Relaxed surfaces of CSc2Cl2 (P-3m1)

Miller indices refer to the conventional cell with roughly a = 3.4 Å, c = 8.8 Å. A slab's termination, or an adsorbate's site, needn't be the most stable one. Unless it was free, the lattice is the bulk crystal's, which may come from another functional.

A (0001) slab (2 C, 4 Cl and 4 Sc atoms), relaxed in r2SCAN+rVV10:
10
Lattice="3.4272 0 0 -1.7136 2.968 0 0 0 29.5413" pbc="T T F"
Cl 0 1.979 7.446
Sc 1.714 0.989 9.11
C 0 0 10.337
Sc 0 1.979 11.563
Cl 1.714 0.989 13.226
Cl 0 1.979 16.316
Sc 1.714 0.989 17.978
C 0 0 19.205
Sc 0 1.979 20.431
Cl 1.714 0.989 22.095
